Relaxed structures from a DFT study of N(CH3)2 adsorbed on Al-terminated Al3Ti(110)

They can include metastable forms and reference structures, such as a clean host or a free molecule. Learned potentials proposed many of the starting structures, and made any amorphous part.

A slab (Al66C2H6NTi18), relaxed in rev-vdW-DF2 with the first 48 atoms held:
93
Lattice="10.842 0 0 -2.7105 12.9145 0 0 0 25" pbc="T T F"
Al 1.355 2.152 6
Al 4.066 2.152 6
Al 6.776 2.152 6
Al 9.487 2.152 6
Al -1.355 6.457 6
Al 1.355 6.457 6
Al 4.066 6.457 6
Al 6.776 6.457 6
Al -1.355 10.762 6
Al 1.355 10.762 6
Al 4.066 10.762 6
Al 6.776 10.762 6
Al 0 0 7.355
Ti 2.711 0 7.355
Al 5.421 0 7.355
Ti 8.132 0 7.355
Ti 0 4.305 7.355
Al 2.71 4.305 7.355
Ti 5.421 4.305 7.355
Al 8.132 4.305 7.355
Al 0 8.61 7.355
Ti 2.711 8.61 7.355
Al 5.421 8.61 7.355
Ti 8.131 8.61 7.355
Al 1.355 2.152 8.71
Al 4.066 2.152 8.71
Al 6.776 2.152 8.71
Al 9.487 2.152 8.71
Al -1.355 6.457 8.71
Al 1.355 6.457 8.71
Al 4.066 6.457 8.71
Al 6.776 6.457 8.71
Al -1.355 10.762 8.71
Al 1.355 10.762 8.71
Al 4.066 10.762 8.71
Al 6.776 10.762 8.71
Ti 0 0 10.066
Al 2.711 0 10.066
Ti 5.421 0 10.066
Al 8.132 0 10.066
Al 0 4.305 10.066
Ti 2.71 4.305 10.066
Al 5.421 4.305 10.066
Ti 8.132 4.305 10.066
Ti 0 8.61 10.066
Al 2.711 8.61 10.066
Ti 5.421 8.61 10.066
Al 8.131 8.61 10.066
Al 1.343 2.147 11.432
Al 6.781 2.15 11.417
Al 9.498 2.148 11.433
Al 4.061 2.15 11.418
Al -1.356 6.459 11.397
Al 1.357 6.46 11.399
Al 4.069 6.457 11.412
Al 6.774 6.458 11.411
Al -1.354 10.761 11.401
Al 1.355 10.762 11.405
Al 4.067 10.761 11.406
Al 6.775 10.759 11.4
Ti 0.001 4.349 12.725
Ti 5.422 4.301 12.787
Ti 2.714 8.612 12.78
Ti 8.132 8.622 12.784
Ti 0.006 12.903 12.77
Ti 5.417 12.903 12.77
Al -2.71 12.908 12.861
Al 2.696 4.293 13.002
Al 8.149 4.293 13.004
Al 0.003 8.619 12.952
Al 5.422 8.605 12.961
Al 2.712 12.906 12.954
Al -1.355 6.475 14.043
Al 1.359 6.474 14.044
Al 6.773 10.766 14.049
Al 1.386 2.091 14.14
Al 4.074 2.133 14.074
Al 6.77 2.134 14.074
Al 9.46 2.092 14.142
Al 4.071 6.455 14.064
Al 6.776 6.456 14.064
Al -1.351 10.769 14.051
Al 1.358 10.765 14.058
Al 4.07 10.763 14.058
N 0.002 2.074 15.598
H 0.007 4.191 15.831
H 8.126 12.879 15.867
C 0.002 0.881 16.473
C 0.005 3.285 16.454
H 0.903 0.871 17.112
H 9.951 0.879 17.122
H 0.901 3.3 17.099
H 9.951 3.304 17.1

A slab (Al66C2H6NTi18), relaxed in rev-vdW-DF2 with the first 48 atoms held:
93
Lattice="10.842 0 0 -2.7105 12.9145 0 0 0 25" pbc="T T F"
Al 1.355 2.152 6
Al 4.066 2.152 6
Al 6.776 2.152 6
Al 9.487 2.152 6
Al -1.355 6.457 6
Al 1.355 6.457 6
Al 4.066 6.457 6
Al 6.776 6.457 6
Al -1.355 10.762 6
Al 1.355 10.762 6
Al 4.066 10.762 6
Al 6.776 10.762 6
Al 0 0 7.355
Ti 2.711 0 7.355
Al 5.421 0 7.355
Ti 8.132 0 7.355
Ti 0 4.305 7.355
Al 2.71 4.305 7.355
Ti 5.421 4.305 7.355
Al 8.132 4.305 7.355
Al 0 8.61 7.355
Ti 2.711 8.61 7.355
Al 5.421 8.61 7.355
Ti 8.131 8.61 7.355
Al 1.355 2.152 8.71
Al 4.066 2.152 8.71
Al 6.776 2.152 8.71
Al 9.487 2.152 8.71
Al -1.355 6.457 8.71
Al 1.355 6.457 8.71
Al 4.066 6.457 8.71
Al 6.776 6.457 8.71
Al -1.355 10.762 8.71
Al 1.355 10.762 8.71
Al 4.066 10.762 8.71
Al 6.776 10.762 8.71
Ti 0 0 10.066
Al 2.711 0 10.066
Ti 5.421 0 10.066
Al 8.132 0 10.066
Al 0 4.305 10.066
Ti 2.71 4.305 10.066
Al 5.421 4.305 10.066
Ti 8.132 4.305 10.066
Ti 0 8.61 10.066
Al 2.711 8.61 10.066
Ti 5.421 8.61 10.066
Al 8.131 8.61 10.066
Al 1.352 2.149 11.408
Al 4.06 2.155 11.41
Al 6.774 2.153 11.409
Al 9.482 2.151 11.408
Al -1.353 6.457 11.409
Al 1.361 6.456 11.409
Al 4.07 6.46 11.408
Al 6.781 6.459 11.408
Al -1.355 10.764 11.379
Al 1.356 10.762 11.409
Al 4.066 10.761 11.378
Al 6.776 10.762 11.453
Ti 2.705 -0.001 12.775
Ti 0.002 4.296 12.788
Ti 5.421 4.314 12.788
Ti 2.718 8.61 12.775
Ti 8.149 8.614 12.765
Ti 5.405 12.911 12.764
Al 5.409 0.019 12.958
Al 2.711 4.305 12.967
Al 8.132 4.305 12.967
Al 0.014 8.591 12.958
Al 5.438 8.635 12.963
Al 8.116 12.889 12.965
Al -1.328 10.738 14.015
Al 4.04 10.785 14.014
Al 1.356 2.149 14.06
Al 9.477 2.136 14.06
Al 4.064 2.154 14.067
Al 6.776 2.151 14.061
Al -1.353 6.459 14.061
Al 1.36 6.456 14.067
Al 4.067 6.461 14.06
Al 6.788 6.474 14.06
Al 1.356 10.762 14.058
Al 6.777 10.763 14.3
N 6.752 10.755 16.14
H 7.734 8.898 16.315
H 5.767 12.61 16.311
C 6.202 11.826 16.949
C 7.293 9.681 16.95
H 6.507 9.212 17.576
H 8.08 10.049 17.64
H 5.409 11.456 17.631
H 6.982 12.294 17.583
